Relaxed structures: P4/nmm LaSF(001) on R-3m KLaS2(10-14)

9 cells of LaSF(001) on 4 of KLaS2(10-14), with [010] along [4-40-1]; the film is strained by +2.5% and −0.3% in the plane and −1.1% along its normal. The learned potential PET-MAD placed the film on the substrate, for up to three pairs of terminations. DFT then relaxed up to 6 Å on each side of the interface, with the rest of the substrate held and the rest of the film rigid, and the same atoms of each slab alone.

The interface (54 F, 24 K, 78 La and 102 S atoms), relaxed in r2SCAN+rVV10:
258
Lattice="8.5438 8.7787 0 -8.5438 8.7787 0 0 0 50.4" pbc="T T F"
S 0.001 0.869 6.661
K -6.406 7.196 6.716
K -2.134 7.196 6.716
K 2.138 7.196 6.716
K 6.409 7.196 6.716
S -4.271 9.648 6.661
S 0 9.648 6.661
S 4.272 9.648 6.661
La -2.136 2.693 6.903
La 2.136 2.693 6.903
S -4.274 4.708 6.94
S -0.003 4.708 6.94
S 4.269 4.708 6.94
La -2.136 11.472 6.903
La 2.136 11.472 6.903
S -0.003 13.486 6.94
S -2.138 2.88 9.702
S 2.134 2.88 9.702
S -2.138 11.658 9.702
S 2.134 11.658 9.702
K -0.003 0.458 9.818
La -4.274 4.882 9.802
La -0.002 4.882 9.802
La 4.27 4.882 9.802
K -4.275 9.236 9.818
K -0.003 9.236 9.818
K 4.269 9.236 9.818
La -0.002 13.661 9.802
S -6.413 6.835 9.963
S -2.141 6.835 9.963
S 2.131 6.835 9.963
S 6.402 6.835 9.963
S -4.272 4.967 12.714
S 0 4.967 12.714
S 4.272 4.967 12.714
S 0 13.745 12.714
K -2.136 2.542 12.87
K 2.136 2.542 12.87
La -6.408 6.931 12.87
La -2.136 6.931 12.87
La 2.136 6.931 12.87
La 6.408 6.931 12.87
K -2.136 11.321 12.87
K 2.136 11.321 12.87
S 0 0.118 13.026
S -4.272 8.896 13.026
S 0 8.896 13.026
S 4.272 8.896 13.026
S -6.408 7.046 15.774
S -2.136 7.046 15.774
S 2.136 7.046 15.774
S 6.408 7.046 15.774
La 0 0.232 15.93
K -4.272 4.621 15.93
K 0 4.621 15.93
K 4.272 4.621 15.93
La -4.272 9.01 15.93
La 0 9.01 15.93
La 4.272 9.01 15.93
K 0 13.4 15.93
S -2.136 2.196 16.086
S 2.136 2.196 16.086
S -2.136 10.975 16.086
S 2.136 10.975 16.086
S 0.019 0.326 18.843
S -4.271 9.139 18.791
S -0.027 9.112 18.833
K -6.366 6.671 18.914
K -2.172 6.665 18.895
S 4.267 9.066 18.887
La -2.125 2.26 19.009
La 2.152 2.317 18.996
K 2.067 6.708 19.042
K 6.456 6.709 19.023
La 2.116 11.043 19.008
La -2.155 11.105 18.991
S 4.268 12.947 19.09
S -0.003 4.255 19.17
S 4.264 4.396 19.209
S -0.001 13.057 19.174
S 2.24 2.465 21.807
S -2.234 11.259 21.791
S -2.096 2.369 21.94
S -2.214 6.238 21.888
S 2.064 11.156 21.922
La 4.27 13.127 21.944
S 2.222 15.029 21.933
La -0.071 4.37 22.024
La 4.258 4.469 22.046
K -4.268 8.707 21.954
La 0.061 13.168 22.021
K -0.065 8.73 22.06
K 4.267 8.765 22.133
K 0.044 17.51 22.078
S 1.944 6.25 22.605
S -1.994 15.019 22.644
S 4.174 11.924 25.013
S 1.216 3.019 25.087
S 4.177 5.698 25.104
S -4.382 8.871 25.138
S 1.348 8.937 25.12
S 6.982 8.942 25.115
S -1.442 11.781 25.125
S -1.484 5.915 25.19
S 1.27 14.674 25.174
La 1.372 5.966 25.686
La -1.572 14.747 25.66
La -1.531 3.048 25.988
La -4.383 5.967 25.994
La 1.316 11.821 26.009
La -7.266 8.871 26.064
La -1.493 8.866 26.062
La 4.169 8.915 26.125
La -4.376 11.762 26.095
F 2.724 4.447 27.546
F -5.811 7.407 27.549
F -0.078 7.436 27.549
F 2.771 7.384 27.487
F 5.561 7.392 27.491
F 2.779 10.37 27.546
F 5.555 10.371 27.547
F -0.128 16.217 27.543
F -0.119 1.545 27.57
F -0.111 4.45 27.589
F -2.982 4.484 27.558
F -2.956 7.409 27.554
F -5.833 10.324 27.553
F -2.936 10.314 27.562
F -0.09 10.315 27.58
F -2.948 13.22 27.562
F -0.094 13.227 27.596
F 2.768 13.262 27.556
La 1.298 3.042 29.118
La -1.502 5.932 29.081
La 4.167 5.913 29.084
La 1.316 8.845 29.126
La 7.014 8.847 29.122
La -1.515 11.818 29.113
La 1.286 14.71 29.087
La -4.38 8.854 29.156
La 4.166 11.828 29.161
S -1.532 3.012 29.924
S -4.38 5.938 29.924
S 1.316 5.938 29.924
S -7.228 8.865 29.924
S -1.532 8.865 29.924
S 4.164 8.865 29.924
S -4.38 11.791 29.924
S 1.316 11.791 29.924
S -1.532 14.717 29.924
S 1.317 3.012 32.025
S -1.531 5.938 32.025
S 4.165 5.938 32.025
S -4.379 8.864 32.025
S 1.317 8.864 32.025
S 7.013 8.864 32.025
S -1.531 11.791 32.025
S 4.165 11.791 32.025
S 1.317 14.717 32.025
La -1.533 3.012 32.829
La -4.381 5.938 32.829
La 1.315 5.938 32.829
La -7.229 8.864 32.829
La -1.533 8.864 32.829
La 4.163 8.864 32.829
La -4.381 11.791 32.829
La 1.315 11.791 32.829
La -1.533 14.717 32.829
F -0.109 1.55 34.403
F -2.957 4.476 34.403
F -0.108 4.474 34.401
F 2.739 4.476 34.403
F -5.805 7.402 34.403
F -2.956 7.401 34.401
F -0.109 7.402 34.403
F 2.74 7.401 34.401
F 5.587 7.402 34.403
F -5.804 10.327 34.401
F -2.957 10.328 34.403
F -0.108 10.327 34.401
F 2.739 10.328 34.403
F 5.588 10.327 34.401
F -2.956 13.253 34.401
F -0.109 13.254 34.403
F 2.74 13.253 34.401
F -0.108 16.179 34.401
La 1.316 3.013 35.975
La -1.532 5.939 35.975
La 4.164 5.939 35.975
La -4.38 8.866 35.975
La 1.316 8.866 35.975
La 7.012 8.866 35.975
La -1.532 11.792 35.975
La 4.164 11.792 35.975
La 1.316 14.718 35.975
S -1.532 3.012 36.779
S -4.38 5.938 36.779
S 1.316 5.938 36.779
S -7.228 8.865 36.779
S -1.532 8.865 36.779
S 4.164 8.865 36.779
S -4.38 11.791 36.779
S 1.316 11.791 36.779
S -1.532 14.717 36.779
S 1.317 3.012 38.88
S -1.531 5.938 38.88
S 4.165 5.938 38.88
S -4.379 8.864 38.88
S 1.317 8.864 38.88
S 7.013 8.864 38.88
S -1.531 11.791 38.88
S 4.165 11.791 38.88
S 1.317 14.717 38.88
La -1.535 3.01 39.684
La -4.383 5.936 39.684
La 1.313 5.936 39.684
La -7.231 8.862 39.684
La -1.535 8.862 39.684
La 4.16 8.862 39.684
La -4.383 11.788 39.684
La 1.312 11.788 39.684
La -1.535 14.715 39.684
F -0.104 1.545 41.27
F -2.952 4.471 41.27
F -0.105 4.469 41.269
F 2.744 4.471 41.27
F -5.8 7.397 41.27
F -2.953 7.396 41.269
F -0.104 7.397 41.27
F 2.743 7.396 41.269
F 5.592 7.397 41.27
F -5.801 10.322 41.269
F -2.952 10.324 41.27
F -0.105 10.322 41.269
F 2.744 10.324 41.27
F 5.591 10.322 41.269
F -2.953 13.248 41.269
F -0.104 13.25 41.27
F 2.743 13.248 41.269
F -0.105 16.174 41.269
La 1.318 3.003 42.86
La -1.53 5.93 42.86
La 4.166 5.93 42.86
La -4.378 8.856 42.86
La 1.318 8.856 42.86
La 7.014 8.856 42.86
La -1.53 11.782 42.86
La 4.166 11.782 42.86
La 1.318 14.708 42.86
S -1.53 3.009 43.741
S -4.377 5.935 43.741
S 1.319 5.935 43.741
S -7.225 8.862 43.741
S -1.53 8.862 43.741
S 4.166 8.862 43.741
S -4.377 11.788 43.741
S 1.319 11.788 43.741
S -1.529 14.714 43.741

The strained slab of P4/nmm LaSF(001) alone (54 F, 54 La and 54 S atoms), relaxed in r2SCAN+rVV10:
162
Lattice="8.5438 8.7787 0 -8.5438 8.7787 0 0 0 32" pbc="T T F"
S 1.308 3.009 6.692
S -1.54 5.935 6.692
S 4.155 5.935 6.692
S -4.388 8.861 6.692
S 1.308 8.861 6.692
S 7.004 8.861 6.692
S -1.54 11.787 6.692
S 4.155 11.787 6.692
S 1.308 14.714 6.692
La -1.541 3.008 7.572
La -4.389 5.934 7.572
La 1.307 5.934 7.572
La -7.237 8.861 7.572
La -1.541 8.861 7.572
La 4.155 8.861 7.572
La -4.389 11.787 7.572
La 1.307 11.787 7.572
La -1.541 14.713 7.572
F -0.116 1.545 9.144
F -2.964 4.471 9.144
F -0.116 4.471 9.144
F 2.732 4.471 9.144
F -5.812 7.397 9.144
F -2.964 7.397 9.144
F -0.116 7.397 9.144
F 2.732 7.397 9.144
F 5.58 7.397 9.144
F -5.812 10.323 9.144
F -2.964 10.323 9.144
F -0.116 10.323 9.144
F 2.732 10.323 9.144
F 5.58 10.323 9.144
F -2.964 13.249 9.144
F -0.116 13.249 9.144
F 2.732 13.249 9.144
F -0.116 16.176 9.144
La 1.308 3.008 10.711
La -1.54 5.934 10.711
La 4.155 5.934 10.711
La -4.388 8.86 10.711
La 1.308 8.86 10.711
La 7.004 8.86 10.711
La -1.54 11.786 10.711
La 4.155 11.786 10.711
La 1.308 14.713 10.711
S -1.541 3.008 11.522
S -4.389 5.934 11.522
S 1.307 5.934 11.522
S -7.237 8.86 11.522
S -1.541 8.86 11.522
S 4.155 8.86 11.522
S -4.389 11.787 11.522
S 1.307 11.787 11.522
S -1.541 14.713 11.522
S 1.308 3.007 13.623
S -1.54 5.934 13.623
S 4.156 5.934 13.623
S -4.388 8.86 13.623
S 1.308 8.86 13.623
S 7.004 8.86 13.623
S -1.54 11.786 13.623
S 4.156 11.786 13.623
S 1.308 14.712 13.623
La -1.541 3.008 14.427
La -4.389 5.934 14.427
La 1.306 5.934 14.427
La -7.237 8.86 14.427
La -1.542 8.86 14.427
La 4.154 8.86 14.427
La -4.39 11.786 14.427
La 1.306 11.786 14.427
La -1.541 14.712 14.427
F -0.117 1.545 16.001
F -2.965 4.471 16.001
F -0.117 4.47 15.999
F 2.731 4.471 16.001
F -5.813 7.398 16.001
F -2.965 7.396 15.999
F -0.118 7.398 16.001
F 2.731 7.396 15.999
F 5.578 7.398 16.001
F -5.813 10.322 15.999
F -2.965 10.324 16.001
F -0.117 10.322 15.999
F 2.731 10.324 16.001
F 5.579 10.322 15.999
F -2.965 13.249 15.999
F -0.117 13.25 16.001
F 2.731 13.249 15.999
F -0.117 16.175 15.999
La 1.307 3.009 17.573
La -1.541 5.935 17.573
La 4.155 5.935 17.573
La -4.389 8.861 17.573
La 1.307 8.861 17.573
La 7.003 8.861 17.573
La -1.541 11.787 17.573
La 4.155 11.787 17.573
La 1.307 14.714 17.573
S -1.541 3.008 18.378
S -4.389 5.934 18.378
S 1.307 5.934 18.378
S -7.237 8.86 18.378
S -1.541 8.86 18.378
S 4.155 8.86 18.378
S -4.389 11.787 18.378
S 1.307 11.787 18.378
S -1.541 14.713 18.378
S 1.308 3.007 20.479
S -1.54 5.934 20.479
S 4.156 5.934 20.479
S -4.388 8.86 20.479
S 1.308 8.86 20.479
S 7.004 8.86 20.479
S -1.54 11.786 20.479
S 4.156 11.786 20.479
S 1.308 14.712 20.479
La -1.544 3.005 21.282
La -4.392 5.932 21.282
La 1.304 5.932 21.282
La -7.24 8.858 21.282
La -1.544 8.858 21.282
La 4.152 8.858 21.282
La -4.392 11.784 21.282
La 1.304 11.784 21.282
La -1.544 14.71 21.282
F -0.113 1.54 22.868
F -2.961 4.467 22.868
F -0.114 4.465 22.867
F 2.735 4.467 22.868
F -5.809 7.393 22.868
F -2.961 7.391 22.867
F -0.113 7.393 22.868
F 2.734 7.391 22.867
F 5.583 7.393 22.868
F -5.809 10.317 22.867
F -2.961 10.319 22.868
F -0.114 10.317 22.867
F 2.735 10.319 22.868
F 5.582 10.317 22.867
F -2.961 13.243 22.867
F -0.113 13.245 22.868
F 2.735 13.243 22.867
F -0.113 16.17 22.867
La 1.309 2.999 24.458
La -1.539 5.925 24.458
La 4.157 5.925 24.458
La -4.387 8.851 24.458
La 1.309 8.851 24.458
La 7.005 8.851 24.458
La -1.539 11.778 24.458
La 4.157 11.778 24.458
La 1.309 14.704 24.458
S -1.538 3.005 25.339
S -4.386 5.931 25.339
S 1.31 5.931 25.339
S -7.234 8.857 25.339
S -1.538 8.857 25.339
S 4.157 8.857 25.339
S -4.386 11.784 25.339
S 1.31 11.784 25.339
S -1.538 14.71 25.339
